Relaxed crystal structures

HfZrN2 (P4/mmm), relaxed in PBEsol:
{"group": "P4/mmm", "cell": {"a": 3.201, "c": 4.527}, "sites": [["Hf", "1a", 0, 0, 0], ["Zr", "1d", 0.5, 0.5, 0.5], ["N", "1c", 0.5, 0.5, 0], ["N", "1b", 0, 0, 0.5]]}
